Relaxed structures: GaAs0.25P0.75/In0.0625Al0.9375P on In0.1875Ga0.8125P(001)

Each layer is strained to the substrate's lattice, and an alloy is one quasirandom cell.

Bulk GaAs0.25P0.75, strained in its (001) plane (4 As, 16 Ga and 12 P atoms), relaxed in r2SCAN+rVV10:
32
Lattice="7.805 0 0 0 7.805 0 0 0 10.9241" pbc="T T T"
Ga 7.803 3.946 0.717
Ga 3.904 3.953 0.709
Ga 3.945 7.754 0.673
Ga 7.762 7.761 0.681
P 1.958 3.926 2.059
P 5.847 3.923 2.06
As 1.958 7.786 2.059
P 5.847 7.784 2.061
Ga 1.993 1.995 3.416
Ga 5.813 1.953 3.38
Ga 5.851 5.851 3.433
Ga 1.953 5.814 3.469
P 3.911 1.959 4.791
As 7.798 1.958 4.792
P 3.909 5.848 4.789
P 7.798 5.847 4.789
Ga 3.91 3.913 6.143
Ga 3.902 7.795 6.134
Ga 7.799 3.952 6.18
Ga 0 7.755 6.17
P 1.96 3.925 7.499
P 5.846 3.924 7.499
P 1.959 7.782 7.499
P 5.846 7.781 7.499
Ga 1.951 1.951 8.804
Ga 5.853 1.957 8.793
Ga 5.846 5.846 8.878
Ga 1.958 5.854 8.887
As 3.909 1.959 10.232
As 7.798 1.959 10.23
P 3.909 5.845 10.231
P 7.798 5.845 10.23

Bulk In0.0625Al0.9375P, strained in its (001) plane (In0.0625Al0.9375P), relaxed in r2SCAN+rVV10:
{"group": "P-4m2", "cell": {"a": 7.805, "c": 10.915}, "sites": [["Al", "1b", 0.5, 0.5, 0], ["Al", "1c", 0.5, 0.5, 0.5], ["Al", "1d", 0, 0, 0.5], ["Al", "2g", 0, 0.5, 0.4997], ["Al", "2g", 0, 0.5, 0.9998], ["Al", "8l", 0.2518, 0.2521, 0.2523], ["In", "1a", 0, 0, 0], ["P", "4j", 0, 0.25, 0.3751], ["P", "4j", 0, 0.2625, 0.867], ["P", "4k", 0.2499, 0.5, 0.125], ["P", "4k", 0.2514, 0.5, 0.6228]]}

A superlattice of the two layers (22 Al, 6 As, 24 Ga, 2 In and 42 P atoms), relaxed in r2SCAN:
96
Lattice="7.805 0 0 0 7.805 0 0 0 32.7584" pbc="T T T"
Ga 7.761 0.002 0.659
Ga 3.905 3.915 0.731
Ga 7.801 3.901 0.709
Ga 3.945 7.795 0.652
As 1.956 7.8 2.043
P 5.847 7.799 2.044
P 1.951 3.909 2.062
P 5.853 3.908 2.064
Ga 5.813 1.949 3.388
Ga 1.992 1.991 3.424
Ga 1.95 5.816 3.447
Ga 5.854 5.855 3.411
P 3.911 1.956 4.792
As 7.797 1.954 4.794
P 3.909 5.848 4.768
P 7.797 5.848 4.772
Ga 3.91 3.917 6.133
Ga 3.903 7.789 6.124
Ga 7.798 3.956 6.168
Ga 0 7.749 6.16
P 1.957 3.926 7.49
P 5.847 3.926 7.49
P 1.956 7.779 7.485
P 5.849 7.778 7.486
Ga 1.947 1.946 8.788
Ga 5.857 1.953 8.78
Ga 5.85 5.848 8.867
Ga 1.955 5.856 8.875
As 3.908 1.947 10.211
As 7.799 1.954 10.226
P 7.799 5.847 10.226
P 3.909 5.854 10.209
Ga 7.804 3.946 11.634
Ga 3.904 3.955 11.587
Ga 3.942 7.75 11.594
Ga 7.763 7.757 11.61
P 5.825 3.924 12.949
P 1.98 3.927 12.951
As 1.96 7.781 12.994
P 5.842 7.778 12.988
Ga 2.017 2.013 14.322
Ga 5.791 1.967 14.281
Ga 5.831 5.83 14.349
Ga 1.974 5.791 14.392
As 7.795 2.057 15.645
P 3.915 1.961 15.735
P 7.795 5.746 15.666
P 3.914 5.844 15.758
Al 3.905 0.003 17.1
Al 3.914 3.9 17.115
In 0.001 7.771 17.13
Al 7.794 3.94 17.152
P 1.961 3.909 18.481
P 5.845 3.909 18.502
P 2.059 -0.001 18.562
P 5.748 0 18.565
Al 1.967 1.968 19.862
Al 5.839 1.964 19.87
Al 1.976 5.841 19.87
Al 5.83 5.846 19.878
P 0.002 1.951 21.203
P 3.901 1.962 21.229
P 3.901 5.846 21.242
P 0.002 5.857 21.201
Al 0.001 0.001 22.564
Al 3.902 0.004 22.575
Al 0.001 3.904 22.559
Al 3.902 3.901 22.571
P 1.95 0.002 23.927
P 5.856 0.002 23.927
P 1.96 3.903 23.906
P 5.846 3.903 23.906
Al 1.966 1.964 25.264
Al 5.839 1.965 25.266
Al 1.967 5.843 25.264
Al 5.838 5.842 25.266
P 3.901 1.948 26.649
P 0.001 2.045 26.564
P 0.001 5.761 26.565
P 3.901 5.858 26.649
In 0 0.002 28.022
Al 3.902 0.001 28.02
Al 0.004 3.902 28.002
Al 3.898 3.903 28.005
P 1.95 3.902 29.373
P 5.854 3.902 29.352
P 2.051 0.002 29.473
P 5.754 0.002 29.47
Al 5.841 5.822 30.745
Al 1.968 1.974 30.769
Al 5.836 1.984 30.752
Al 1.964 5.832 30.762
P 3.911 1.984 32.121
P 7.796 1.966 32.085
P 3.911 5.822 32.103
P 7.796 5.84 32.086
